Relaxed structures from a DFT study of these cases:
- As in place of one Rh atom 0.5 Å below the Si-terminated MnP-type RhSi(011) surface; axes b < a < c
- As in place of one Rh atom 0.8 Å below the Si-terminated MnP-type RhSi(011) surface; axes b < a < c
- As in place of one Rh atom 3.3 Å below the Si-terminated MnP-type RhSi(011) surface; axes b < a < c

They can include metastable forms, forms that only their symmetry keeps from distorting, and reference structures, such as a clean host or a free molecule. Many lattices were held, and may come from another functional. Learned potentials proposed many of the starting structures, and made any amorphous part.

A slab (1 As, 31 Rh and 32 Si atoms), relaxed in rev-vdW-DF2 with the first 20 atoms held:
64
Lattice="9.0261 0 0 -2.1576 8.7645 0 0 0 23.6" pbc="T T F"
Si 0.008 1.305 5.5
Si 6.682 4.062 5.5
Si 3.442 5.688 5.5
Si 1.09 8.444 5.5
Rh -0.078 3.615 6.226
Rh 4.418 3.594 6.226
Rh -1.174 7.976 6.226
Rh 3.356 7.998 6.226
Rh 2.271 1.739 6.491
Rh 6.801 1.761 6.491
Rh 1.209 6.143 6.491
Rh 5.705 6.121 6.491
Si 4.537 1.292 7.217
Si 2.185 4.05 7.217
Si -1.054 5.675 7.217
Si 5.619 8.432 7.217
Si 1.077 0.468 8.293
Si 7.751 3.225 8.293
Si 4.511 4.85 8.293
Si 2.159 7.607 8.293
Rh 4.454 7.153 9.035
Rh 5.506 2.728 9.063
Rh 1.018 2.764 9.071
Rh -0.091 7.118 9.055
Rh 3.349 0.875 9.286
Rh 7.899 0.925 9.297
Rh 2.305 5.302 9.283
Rh 6.774 5.267 9.261
Si 5.641 0.44 9.981
Si 3.263 3.19 10.008
Si 0.039 4.828 9.985
Si 6.696 7.568 10.008
Si -0.21 2.384 11.122
Si 5.583 4.011 11.098
Si 3.248 6.736 11.091
Si -0.012 8.382 11.108
Rh 2.041 1.929 11.833
Rh 0.958 6.278 11.814
Rh 5.505 6.302 11.837
Rh 6.547 1.937 11.892
Rh 4.431 0.023 11.982
Rh 8.951 0.075 12.03
Rh 7.812 4.475 12
Rh 3.366 4.434 12.063
Si 4.307 2.33 12.707
Si -1.267 6.75 12.815
Si 4.538 8.361 12.782
Si 1.056 3.973 12.867
Si 7.099 3.175 13.936
Si 4.404 5.787 13.94
Si 1.186 7.518 13.94
Si 1.007 1.483 14.068
Rh 3.355 1.103 14.421
Rh 2.144 5.356 14.5
Rh 7.726 0.949 14.55
Rh 6.679 5.373 14.767
Rh -1.066 7.924 14.826
Rh 3.425 7.925 14.794
Rh 0.115 3.499 14.978
Si 3.111 3.352 15.166
Si 5.496 1.545 15.318
Si -0.017 5.849 15.412
Si 5.679 7.479 15.364
As 5.346 3.802 16.206

A slab (1 As, 31 Rh and 32 Si atoms), relaxed in rev-vdW-DF2 with the first 20 atoms held:
64
Lattice="9.0261 0 0 -2.1576 8.7645 0 0 0 23.6" pbc="T T F"
Si 0.008 1.305 5.5
Si 6.682 4.062 5.5
Si 3.442 5.688 5.5
Si 1.09 8.444 5.5
Rh -0.078 3.615 6.226
Rh 4.418 3.594 6.226
Rh -1.174 7.976 6.226
Rh 3.356 7.998 6.226
Rh 2.271 1.739 6.491
Rh 6.801 1.761 6.491
Rh 1.209 6.143 6.491
Rh 5.705 6.121 6.491
Si 4.537 1.292 7.217
Si 2.185 4.05 7.217
Si -1.054 5.675 7.217
Si 5.619 8.432 7.217
Si 1.077 0.468 8.293
Si 7.751 3.225 8.293
Si 4.511 4.85 8.293
Si 2.159 7.607 8.293
Rh 5.501 2.737 9.052
Rh 1.025 2.764 9.069
Rh -0.092 7.119 9.056
Rh 4.457 7.147 9.056
Rh 3.348 0.879 9.284
Rh 7.892 0.924 9.275
Rh 2.302 5.306 9.275
Rh 6.782 5.264 9.283
Si 5.635 0.449 9.991
Si 3.268 3.191 10.005
Si 0.038 4.827 9.993
Si 6.695 7.578 10.007
Si -0.2 2.375 11.101
Si 5.58 4.026 11.093
Si 3.229 6.766 11.099
Si -0.014 8.404 11.096
Rh 2.053 1.945 11.846
Rh 6.562 1.932 11.796
Rh 0.953 6.296 11.797
Rh 5.49 6.322 11.847
Rh 4.404 0.065 12.007
Rh 8.941 0.085 12.039
Rh 7.844 4.44 12.016
Rh 3.355 4.457 12.04
Si 4.367 2.398 12.823
Si 1.08 3.995 12.782
Si -1.271 6.754 12.787
Si 4.519 8.402 12.767
Si 6.711 3.156 13.949
Si 1.124 7.534 13.906
Si 0.891 1.486 13.999
Si 4.337 5.701 13.97
Rh 3.234 1.102 14.406
Rh 2.086 5.339 14.497
Rh 6.66 5.45 14.512
Rh 7.65 0.98 14.576
Rh 3.351 7.952 14.729
Rh -0.071 3.567 14.795
Rh -1.124 7.959 14.818
Si 5.39 1.569 15.316
Si 5.609 7.475 15.297
Si 2.286 3.199 15.409
Si -0.111 5.884 15.368
As 3.578 1.875 16.875

A slab (1 As, 31 Rh and 32 Si atoms), relaxed in rev-vdW-DF2 with the first 20 atoms held:
64
Lattice="9.0261 0 0 -2.1576 8.7645 0 0 0 23.6" pbc="T T F"
Si 0.008 1.305 5.5
Si 6.682 4.062 5.5
Si 3.442 5.688 5.5
Si 1.09 8.444 5.5
Rh -0.078 3.615 6.226
Rh 4.418 3.594 6.226
Rh -1.174 7.976 6.226
Rh 3.356 7.998 6.226
Rh 2.271 1.739 6.491
Rh 6.801 1.761 6.491
Rh 1.209 6.143 6.491
Rh 5.705 6.121 6.491
Si 4.537 1.292 7.217
Si 2.185 4.05 7.217
Si -1.054 5.675 7.217
Si 5.619 8.432 7.217
Si 1.077 0.468 8.293
Si 7.751 3.225 8.293
Si 4.511 4.85 8.293
Si 2.159 7.607 8.293
Rh -0.093 7.119 9.046
Rh 5.497 2.742 9.059
Rh 1.021 2.765 9.06
Rh 4.461 7.145 9.057
Rh 3.349 0.882 9.277
Rh 7.902 0.92 9.282
Rh 2.305 5.301 9.279
Rh 6.784 5.26 9.288
Si 5.643 0.446 9.971
Si 3.26 3.2 10.027
Si 0.041 4.824 9.982
Si 6.704 7.577 10.016
Si -0.185 2.365 11.113
Si 5.585 4.014 11.108
Si 3.248 6.751 11.102
Si -0.015 8.398 11.092
Rh 2.082 1.935 11.845
Rh 6.559 1.911 11.82
Rh 0.981 6.299 11.801
Rh 5.506 6.32 11.833
Rh 4.422 0.052 11.973
Rh 7.847 4.432 12.01
Rh 8.962 0.078 12.054
Rh 3.343 4.488 12.125
Si 4.331 2.34 12.755
Si 1.088 4.032 12.754
Si -1.247 6.722 12.769
Si 4.504 8.373 12.814
Si 6.765 3.11 13.942
Si 1.295 7.497 13.907
Si 4.359 5.833 13.961
Si 0.982 1.48 14.057
Rh 3.317 1.031 14.475
Rh 6.713 5.436 14.548
Rh 7.676 0.923 14.555
Rh -0.044 3.56 14.719
Rh 4.497 3.588 14.728
Rh -0.995 7.915 14.742
Rh 3.44 7.841 15.001
Si 2.239 3.888 15.179
Si 5.771 7.451 15.335
Si 5.469 1.484 15.397
Si -0.06 5.806 15.464
As 2.17 6.136 16.31

A slab (1 As, 31 Rh and 32 Si atoms), relaxed in rev-vdW-DF2 with the first 20 atoms held:
64
Lattice="9.0261 0 0 -2.1576 8.7645 0 0 0 23.6" pbc="T T F"
Si 0.008 1.305 5.5
Si 6.682 4.062 5.5
Si 3.442 5.688 5.5
Si 1.09 8.444 5.5
Rh -0.078 3.615 6.226
Rh 4.418 3.594 6.226
Rh -1.174 7.976 6.226
Rh 3.356 7.998 6.226
Rh 2.271 1.739 6.491
Rh 6.801 1.761 6.491
Rh 1.209 6.143 6.491
Rh 5.705 6.121 6.491
Si 4.537 1.292 7.217
Si 2.185 4.05 7.217
Si -1.054 5.675 7.217
Si 5.619 8.432 7.217
Si 1.077 0.468 8.293
Si 7.751 3.225 8.293
Si 4.511 4.85 8.293
Si 2.159 7.607 8.293
Rh -0.093 7.121 9.045
Rh 5.505 2.733 9.06
Rh 1.018 2.764 9.062
Rh 4.45 7.151 9.054
Rh 3.35 0.881 9.281
Rh 7.898 0.919 9.292
Rh 2.308 5.294 9.283
Rh 6.781 5.262 9.274
Si 5.632 0.448 10.008
Si 3.27 3.189 10.005
Si 0.035 4.826 9.978
Si 6.701 7.575 10.006
Si -0.189 2.375 11.111
Si 5.61 3.988 11.112
Si 3.244 6.746 11.1
Si -0.004 8.4 11.092
Rh 2.077 1.935 11.827
Rh 0.969 6.304 11.781
Rh 5.514 6.31 11.806
Rh 6.586 1.904 11.878
Rh 4.438 0.035 12.042
Rh 7.858 4.444 12.023
Rh 8.962 0.077 12.056
Rh 3.355 4.469 12.08
Si 4.338 2.341 12.772
Si 1.109 4.049 12.757
Si -1.257 6.717 12.781
Si 4.523 8.339 12.809
Si 4.328 5.785 13.915
Si 1.122 7.479 13.906
Si 0.897 1.525 13.981
Si 6.925 3.139 13.983
Rh 7.671 0.893 14.575
Rh 3.26 1.056 14.556
Rh 6.692 5.435 14.578
Rh -1.135 7.991 14.741
Rh 4.536 3.563 14.763
Rh 0.144 3.815 14.855
Rh 3.302 7.777 14.877
Si 5.472 1.417 15.294
Si 2.317 3.159 15.293
Si 5.625 7.407 15.361
Si -0.377 6.031 15.724
As 1.94 5.696 16.094

A slab (1 As, 31 Rh and 32 Si atoms), relaxed in rev-vdW-DF2 with the first 20 atoms held:
64
Lattice="9.0261 0 0 -2.1576 8.7645 0 0 0 23.6" pbc="T T F"
Si 0.008 1.305 5.5
Si 6.682 4.062 5.5
Si 3.442 5.688 5.5
Si 1.09 8.444 5.5
Rh -0.078 3.615 6.226
Rh 4.418 3.594 6.226
Rh -1.174 7.976 6.226
Rh 3.356 7.998 6.226
Rh 2.271 1.739 6.491
Rh 6.801 1.761 6.491
Rh 1.209 6.143 6.491
Rh 5.705 6.121 6.491
Si 4.537 1.292 7.217
Si 2.185 4.05 7.217
Si -1.054 5.675 7.217
Si 5.619 8.432 7.217
Si 1.077 0.468 8.293
Si 7.751 3.225 8.293
Si 4.511 4.85 8.293
Si 2.159 7.607 8.293
Rh -0.09 7.117 9.048
Rh 5.504 2.74 9.067
Rh 1.017 2.768 9.051
Rh 4.455 7.147 9.06
Rh 3.348 0.886 9.272
Rh 7.91 0.912 9.296
Rh 2.313 5.294 9.292
Rh 6.778 5.265 9.285
Si 5.643 0.447 9.975
Si 3.265 3.192 10.02
Si 0.035 4.814 9.973
Si 6.697 7.567 10.035
Si -0.163 2.363 11.117
Si 5.607 4 11.121
Si 3.274 6.741 11.11
Si -0.003 8.397 11.082
Rh 2.097 1.93 11.84
Rh 6.586 1.89 11.834
Rh 0.994 6.283 11.778
Rh 5.518 6.301 11.879
Rh 4.416 0.068 11.995
Rh 7.867 4.426 12.016
Rh 8.994 0.049 12.097
Rh 3.358 4.474 12.111
Si 4.352 2.347 12.791
Si 1.109 4.038 12.801
Si -1.228 6.694 12.799
Si 4.512 8.353 12.822
Si 1.311 7.481 13.789
Si 6.833 3.142 13.937
Si 0.947 1.462 13.96
Si 4.284 5.812 14.029
Rh 7.693 0.911 14.562
Rh 6.723 5.444 14.574
Rh 3.291 1.029 14.667
Rh 0.048 3.606 14.824
Rh 4.49 3.571 14.789
Rh -1.026 7.981 14.772
Rh 3.364 7.877 14.971
Si 2.27 3.149 15.307
Si 5.556 1.514 15.37
Si 5.712 7.434 15.372
Si -0.161 5.779 15.567
As 1.11 7.674 16.339

A slab (1 As, 31 Rh and 32 Si atoms), relaxed in rev-vdW-DF2 with the first 20 atoms held:
64
Lattice="9.0261 0 0 -2.1576 8.7645 0 0 0 23.6" pbc="T T F"
Si 0.008 1.305 5.5
Si 6.682 4.062 5.5
Si 3.442 5.688 5.5
Si 1.09 8.444 5.5
Rh -0.078 3.615 6.226
Rh 4.418 3.594 6.226
Rh -1.174 7.976 6.226
Rh 3.356 7.998 6.226
Rh 2.271 1.739 6.491
Rh 6.801 1.761 6.491
Rh 1.209 6.143 6.491
Rh 5.705 6.121 6.491
Si 4.537 1.292 7.217
Si 2.185 4.05 7.217
Si -1.054 5.675 7.217
Si 5.619 8.432 7.217
Si 1.077 0.468 8.293
Si 7.751 3.225 8.293
Si 4.511 4.85 8.293
Si 2.159 7.607 8.293
Rh 1.007 2.771 9.013
Rh -0.102 7.111 8.968
Rh 5.505 2.751 9.051
Rh 4.416 7.164 9.086
Rh 3.364 0.872 9.297
Rh 7.93 0.906 9.278
Rh 2.271 5.296 9.25
Rh 6.784 5.262 9.283
Si 6.685 7.549 10.046
Si 5.685 0.506 10.061
Si 3.264 3.179 10.087
Si 0.044 4.812 10.078
Si -0.016 8.157 11.038
Si 5.813 3.881 11.148
Si 3.445 6.367 11.078
Si 0.077 2.257 11.155
Rh 6.817 1.78 11.932
Rh 2.368 1.687 12.024
Rh 1.185 6.161 12
Rh 5.642 6.196 11.983
Rh -2.035 8.695 12.148
Rh -0.941 4.311 12.178
Rh 3.542 4.269 12.214
As 2.154 8.556 12.207
Si 4.778 8.278 12.948
Si 4.676 2.349 12.956
Si 1.284 3.818 12.956
Si -1.062 6.601 12.963
Si 1.193 1.152 14.114
Si 7.093 2.918 14.095
Si 4.618 5.566 14.133
Si 1.406 7.177 14.316
Rh 3.589 0.813 14.558
Rh 7.974 0.712 14.762
Rh 2.374 5.074 14.805
Rh 6.969 5.209 14.77
Rh 0.271 3.249 15.021
Rh -0.807 7.694 15.041
Rh 3.665 7.692 14.969
Rh 4.802 3.327 15.06
Si 5.787 1.24 15.483
Si 2.551 2.788 15.462
Si 5.935 7.218 15.487
Si 0.132 5.534 15.593

A slab (1 As, 31 Rh and 32 Si atoms), relaxed in rev-vdW-DF2 with the first 20 atoms held:
64
Lattice="9.0261 0 0 -2.1576 8.7645 0 0 0 23.6" pbc="T T F"
Si 0.008 1.305 5.5
Si 6.682 4.062 5.5
Si 3.442 5.688 5.5
Si 1.09 8.444 5.5
Rh -0.078 3.615 6.226
Rh 4.418 3.594 6.226
Rh -1.174 7.976 6.226
Rh 3.356 7.998 6.226
Rh 2.271 1.739 6.491
Rh 6.801 1.761 6.491
Rh 1.209 6.143 6.491
Rh 5.705 6.121 6.491
Si 4.537 1.292 7.217
Si 2.185 4.05 7.217
Si -1.054 5.675 7.217
Si 5.619 8.432 7.217
Si 1.077 0.468 8.293
Si 7.751 3.225 8.293
Si 4.511 4.85 8.293
Si 2.159 7.607 8.293
Rh 1.015 2.764 9.028
Rh -0.082 7.113 9.037
Rh 5.509 2.748 9.071
Rh 4.415 7.172 9.112
Rh 2.28 5.29 9.221
Rh 3.356 0.889 9.293
Rh 7.919 0.901 9.293
Rh 6.777 5.272 9.291
Si 0.034 4.794 10.002
Si 5.631 0.494 10.054
Si 3.259 3.2 10.088
Si 6.724 7.569 10.06
Si -0.05 2.302 11.125
Si 5.684 3.952 11.142
Si 3.379 6.417 11.065
Si 0.086 8.33 11.07
Rh 6.655 1.785 11.829
Rh 1.09 6.157 11.798
Rh 2.244 1.811 11.95
Rh 5.587 6.261 11.957
Rh 7.947 4.345 12.069
Rh -2.085 8.753 12.137
Rh 3.482 4.332 12.241
Si 4.497 2.21 12.827
Si -1.088 6.668 12.85
Si 4.591 8.346 12.824
Si 1.185 3.922 12.872
As 2.094 7.936 13.11
Si 1.057 1.335 14.031
Si 6.924 3.046 13.966
Si 4.472 5.742 14.085
Rh 7.809 0.847 14.618
Rh 6.802 5.373 14.586
Rh 3.39 0.951 14.664
Rh 2.204 5.324 14.713
Rh 0.113 3.419 14.893
Rh 4.638 3.449 14.875
Rh -0.942 7.879 14.949
Rh 3.57 7.822 15.16
Si -0.046 5.706 15.294
Si 5.695 1.444 15.45
Si 2.383 3.035 15.423
Si 5.858 7.38 15.468
Si 1.323 7.581 15.825
